Relaxed structures from a DFT study of Si3Ge (P-4m2) with B on 0.694% of the Si sites (2.5×10²⁰ cm⁻³); ordered alloy, periodic array of neutral dopants, site beside 4 Si, at the undoped r2SCAN lattice

They can include metastable forms, forms that only their symmetry keeps from distorting, and reference structures, such as a clean host or a free molecule. Many lattices were held, and may come from another functional.

A doped cell (1 B, 48 Ge and 143 Si atoms), relaxed in r2SCAN on the undoped crystal's lattice:
192
Lattice="15.5421 0 0 0 15.5421 0 0 0 16.4779" pbc="T T T"
Ge 7.766 0.006 0.005
Ge 11.661 0.006 0.005
Ge 7.766 3.88 0.005
Ge 11.661 3.88 0.005
Ge 0.003 7.767 0.006
Ge 3.883 7.767 0.006
Ge 7.77 7.77 0
Ge 11.658 7.77 0
Ge 0.003 11.66 0.006
Ge 3.883 11.66 0.006
Ge 7.77 11.658 0
Ge 11.658 11.658 0
Ge 0.028 0.052 0.057
Ge 3.858 0.052 0.057
Ge 0.028 3.834 0.057
Ge 3.858 3.834 0.057
Si 7.738 1.943 1.414
Si 11.689 1.943 1.414
Si 0.011 5.818 1.402
Si 3.875 5.818 1.402
Si 7.768 5.826 1.405
Si 11.66 5.826 1.405
Si 0.004 9.714 1.404
Si 3.882 9.714 1.404
Si 7.77 9.714 1.403
Si 11.658 9.714 1.403
Si 0.011 13.609 1.402
Si 3.875 13.609 1.402
Si 7.768 13.601 1.405
Si 11.66 13.601 1.405
Si 0.221 1.943 1.561
Si 3.664 1.943 1.561
B 1.943 1.943 2.746
Si 5.756 1.943 2.733
Si 9.714 1.943 2.74
Si 13.672 1.943 2.733
Si 5.821 5.821 2.746
Si 9.714 5.826 2.746
Si 13.606 5.821 2.746
Si 5.826 9.714 2.747
Si 9.714 9.714 2.746
Si 13.602 9.714 2.747
Si 5.821 13.606 2.746
Si 9.714 13.602 2.746
Si 13.606 13.606 2.746
Si 1.943 5.756 2.759
Si 1.943 9.714 2.752
Si 1.943 13.672 2.759
Si 1.943 0.221 3.931
Si 1.943 3.664 3.931
Si 5.818 0.011 4.09
Si 9.714 0.004 4.089
Si 13.609 0.011 4.09
Si 5.818 3.875 4.09
Si 9.714 3.882 4.089
Si 13.609 3.875 4.09
Si 1.943 7.738 4.079
Si 5.826 7.768 4.088
Si 9.714 7.77 4.089
Si 13.601 7.768 4.088
Si 1.943 11.689 4.079
Si 5.826 11.66 4.088
Si 9.714 11.658 4.089
Si 13.601 11.66 4.088
Ge 0.052 0.028 5.435
Ge 3.834 0.028 5.435
Ge 0.052 3.858 5.435
Ge 3.834 3.858 5.435
Ge 7.767 0.003 5.487
Ge 11.66 0.003 5.487
Ge 7.767 3.883 5.487
Ge 11.66 3.883 5.487
Ge 0.006 7.766 5.488
Ge 3.88 7.766 5.488
Ge 7.77 7.77 5.492
Ge 11.658 7.77 5.492
Ge 0.006 11.661 5.488
Ge 3.88 11.661 5.488
Ge 7.77 11.658 5.492
Ge 11.658 11.658 5.492
Si -0.001 1.943 6.878
Si 3.887 1.943 6.878
Si 7.772 1.943 6.895
Si 11.656 1.943 6.895
Si 0.017 5.801 6.86
Si 3.868 5.801 6.86
Si 7.769 5.824 6.893
Si 11.659 5.824 6.893
Si 0.003 9.714 6.889
Si 3.883 9.714 6.889
Si 7.771 9.714 6.897
Si 11.656 9.714 6.897
Si 0.017 13.627 6.86
Si 3.868 13.627 6.86
Si 7.769 13.604 6.893
Si 11.659 13.604 6.893
Si 1.943 1.943 8.226
Si 5.824 1.943 8.233
Si 9.714 1.943 8.242
Si 13.604 1.943 8.233
Si 1.943 5.823 8.228
Si 5.813 5.817 8.219
Si 9.714 5.825 8.238
Si 13.615 5.817 8.219
Si 1.943 9.714 8.238
Si 5.825 9.714 8.236
Si 9.714 9.714 8.247
Si 13.603 9.714 8.236
Si 1.943 13.605 8.228
Si 5.813 13.611 8.219
Si 9.714 13.602 8.238
Si 13.615 13.611 8.219
Si 1.943 0.004 9.577
Si 5.825 0.002 9.578
Si 9.714 0 9.587
Si 13.603 0.002 9.578
Si 1.943 3.882 9.577
Si 5.825 3.884 9.578
Si 9.714 3.885 9.587
Si 13.603 3.884 9.578
Si 1.943 7.766 9.576
Si 5.821 7.762 9.571
Si 9.714 7.765 9.588
Si 13.607 7.762 9.571
Si 1.943 11.662 9.576
Si 5.821 11.666 9.571
Si 9.714 11.663 9.588
Si 13.607 11.666 9.571
Ge 0.002 0.002 10.985
Ge 3.883 0.002 10.985
Ge 7.766 0.002 10.987
Ge 11.662 0.002 10.987
Ge 0.002 3.883 10.985
Ge 3.883 3.883 10.985
Ge 7.766 3.884 10.987
Ge 11.662 3.884 10.987
Ge 0.002 7.766 10.984
Ge 3.884 7.766 10.984
Ge 7.762 7.762 10.985
Ge 11.666 7.762 10.985
Ge 0.002 11.662 10.984
Ge 3.884 11.662 10.984
Ge 7.762 11.666 10.985
Ge 11.666 11.666 10.985
Si 0.004 1.943 12.393
Si 3.882 1.943 12.393
Si 7.766 1.943 12.394
Si 11.662 1.943 12.394
Si 0.002 5.825 12.392
Si 3.884 5.825 12.392
Si 7.762 5.821 12.399
Si 11.666 5.821 12.399
Si 0 9.714 12.383
Si 3.885 9.714 12.383
Si 7.765 9.714 12.382
Si 11.663 9.714 12.382
Si 0.002 13.603 12.392
Si 3.884 13.603 12.392
Si 7.762 13.607 12.399
Si 11.666 13.607 12.399
Si 1.943 1.943 13.744
Si 5.823 1.943 13.743
Si 9.714 1.943 13.733
Si 13.605 1.943 13.743
Si 1.943 5.824 13.738
Si 9.714 5.825 13.734
Si 1.943 9.714 13.728
Si 5.825 9.714 13.732
Si 9.714 9.714 13.724
Si 13.602 9.714 13.732
Si 1.943 13.604 13.738
Si 9.714 13.603 13.734
Si 5.817 5.813 13.752
Si 13.611 5.813 13.752
Si 5.817 13.615 13.752
Si 13.611 13.615 13.752
Si 1.943 -0.001 15.093
Si 5.801 0.017 15.11
Si 9.714 0.003 15.081
Si 13.627 0.017 15.11
Si 1.943 3.887 15.093
Si 5.801 3.868 15.11
Si 9.714 3.883 15.081
Si 13.627 3.868 15.11
Si 1.943 7.772 15.076
Si 5.824 7.769 15.078
Si 9.714 7.771 15.074
Si 13.604 7.769 15.078
Si 1.943 11.656 15.076
Si 5.824 11.659 15.078
Si 9.714 11.656 15.074
Si 13.604 11.659 15.078

A doped cell (1 B, 48 Ge and 143 Si atoms), relaxed in r2SCAN on the undoped crystal's lattice:
192
Lattice="15.5421 0 0 0 15.5421 0 0 0 16.4779" pbc="T T T"
Ge 3.877 0.011 0.001
Ge 7.771 0.004 0.001
Ge 11.665 0.011 0.001
Ge 3.877 3.874 0.001
Ge 7.771 3.882 0.001
Ge 11.665 3.874 0.001
Ge 0 7.744 0.01
Ge 3.884 7.768 0.002
Ge 7.771 7.77 0
Ge 11.658 7.768 0.002
Ge 0 11.683 0.01
Ge 3.884 11.66 0.002
Ge 7.771 11.658 0
Ge 11.658 11.66 0.002
Ge 0 0.207 0.157
Ge 0 3.679 0.157
B 0 1.943 1.423
Si 3.811 1.943 1.419
Si 7.771 1.943 1.408
Si 11.731 1.943 1.419
Si 0 5.767 1.389
Si 3.879 5.822 1.403
Si 7.771 5.826 1.403
Si 11.663 5.822 1.403
Si 0 9.714 1.397
Si 3.884 9.714 1.401
Si 7.771 9.714 1.402
Si 11.658 9.714 1.401
Si 3.879 13.606 1.403
Si 7.771 13.602 1.403
Si 11.663 13.606 1.403
Si 0 13.66 1.389
Si 1.725 1.943 2.597
Si 13.817 1.943 2.597
Si 5.797 1.943 2.735
Si 9.746 1.943 2.735
Si 1.932 5.821 2.746
Si 5.825 5.827 2.744
Si 9.717 5.827 2.744
Si 13.61 5.821 2.746
Si 1.94 9.714 2.744
Si 5.827 9.714 2.745
Si 9.715 9.714 2.745
Si 13.602 9.714 2.744
Si 1.932 13.607 2.746
Si 5.825 13.601 2.744
Si 9.717 13.601 2.744
Si 13.61 13.607 2.746
Si 1.914 0.045 4.034
Si 13.628 0.045 4.034
Si 1.914 3.84 4.034
Si 13.628 3.84 4.034
Si 5.823 0.006 4.085
Si 9.719 0.006 4.085
Si 5.823 3.88 4.085
Si 9.719 3.88 4.085
Si 1.941 7.768 4.084
Si 5.828 7.77 4.089
Si 9.714 7.77 4.089
Si 13.601 7.768 4.084
Si 1.941 11.66 4.084
Si 5.828 11.657 4.089
Si 9.714 11.657 4.089
Si 13.601 11.66 4.084
Ge 3.858 0.017 5.458
Ge 7.771 0.003 5.485
Ge 11.684 0.017 5.458
Ge 0 3.888 5.477
Ge 3.858 3.869 5.458
Ge 7.771 3.883 5.485
Ge 11.684 3.869 5.458
Ge 0 7.772 5.49
Ge 3.882 7.769 5.489
Ge 7.771 7.771 5.494
Ge 11.66 7.769 5.489
Ge 0 11.656 5.49
Ge 3.882 11.658 5.489
Ge 7.771 11.656 5.494
Ge 11.66 11.658 5.489
Ge 0 15.54 5.477
Si 0 1.943 6.883
Si 3.88 1.943 6.885
Si 7.771 1.943 6.894
Si 11.663 1.943 6.885
Si 0 5.825 6.889
Si 3.874 5.813 6.875
Si 7.771 5.824 6.893
Si 11.668 5.813 6.875
Si 0 9.714 6.896
Si 3.883 9.714 6.894
Si 7.771 9.714 6.903
Si 11.659 9.714 6.894
Si 0 13.603 6.889
Si 3.874 13.615 6.875
Si 7.771 13.603 6.893
Si 11.668 13.615 6.875
Si 1.939 1.943 8.235
Si 5.823 1.943 8.233
Si 9.719 1.943 8.233
Si 13.603 1.943 8.235
Si 1.941 5.826 8.235
Si 5.819 5.821 8.228
Si 9.723 5.821 8.228
Si 13.601 5.826 8.235
Si 1.942 9.714 8.243
Si 5.822 9.714 8.244
Si 9.72 9.714 8.244
Si 13.6 9.714 8.243
Si 1.941 13.602 8.235
Si 5.819 13.607 8.228
Si 9.723 13.607 8.228
Si 13.601 13.602 8.235
Si 1.94 0.002 9.583
Si 5.823 0.002 9.581
Si 9.719 0.002 9.581
Si 13.602 0.002 9.583
Si 1.94 3.884 9.583
Si 5.823 3.884 9.581
Si 9.719 3.884 9.581
Si 13.602 3.884 9.583
Si 1.941 7.767 9.584
Si 5.82 7.763 9.582
Si 9.722 7.763 9.582
Si 13.601 7.767 9.584
Si 1.941 11.661 9.584
Si 5.82 11.665 9.582
Si 9.722 11.665 9.582
Si 13.601 11.661 9.584
Ge 0 0.003 10.994
Ge 3.882 0.002 10.99
Ge 7.771 0.001 10.982
Ge 11.661 0.002 10.99
Ge 0 3.882 10.994
Ge 3.882 3.884 10.99
Ge 7.771 3.885 10.982
Ge 11.661 3.884 10.99
Ge 0 7.766 10.992
Ge 3.879 7.762 10.996
Ge 7.771 7.763 10.98
Ge 11.663 7.762 10.996
Ge 0 11.662 10.992
Ge 3.879 11.666 10.996
Ge 7.771 11.664 10.98
Ge 11.663 11.666 10.996
Si 0 1.943 12.403
Si 3.88 1.943 12.396
Si 7.771 1.943 12.387
Si 11.662 1.943 12.396
Si 0 5.824 12.4
Si 3.871 5.817 12.407
Si 7.771 5.825 12.39
Si 11.672 5.817 12.407
Si 0 9.714 12.39
Si 3.883 9.714 12.39
Si 7.771 9.714 12.379
Si 11.659 9.714 12.39
Si 0 13.604 12.4
Si 3.871 13.611 12.407
Si 7.771 13.603 12.39
Si 11.672 13.611 12.407
Si 5.829 1.943 13.733
Si 9.714 1.943 13.733
Si 5.826 5.824 13.734
Si 9.716 5.824 13.734
Si 1.941 9.714 13.736
Si 5.829 9.714 13.729
Si 9.713 9.714 13.729
Si 13.601 9.714 13.736
Si 5.826 13.604 13.734
Si 9.716 13.604 13.734
Si 1.943 1.943 13.751
Si 13.599 1.943 13.751
Si 1.927 5.804 13.765
Si 13.616 5.804 13.765
Si 1.927 13.624 13.765
Si 13.616 13.624 13.765
Si 1.895 0.025 15.131
Si 5.824 0.003 15.081
Si 9.718 0.003 15.081
Si 13.647 0.025 15.131
Si 1.895 3.86 15.131
Si 5.824 3.883 15.081
Si 9.718 3.883 15.081
Si 13.647 3.86 15.131
Si 1.938 7.767 15.079
Si 5.827 7.77 15.075
Si 9.715 7.77 15.075
Si 13.604 7.767 15.079
Si 1.938 11.66 15.079
Si 5.827 11.658 15.075
Si 9.715 11.658 15.075
Si 13.604 11.66 15.079
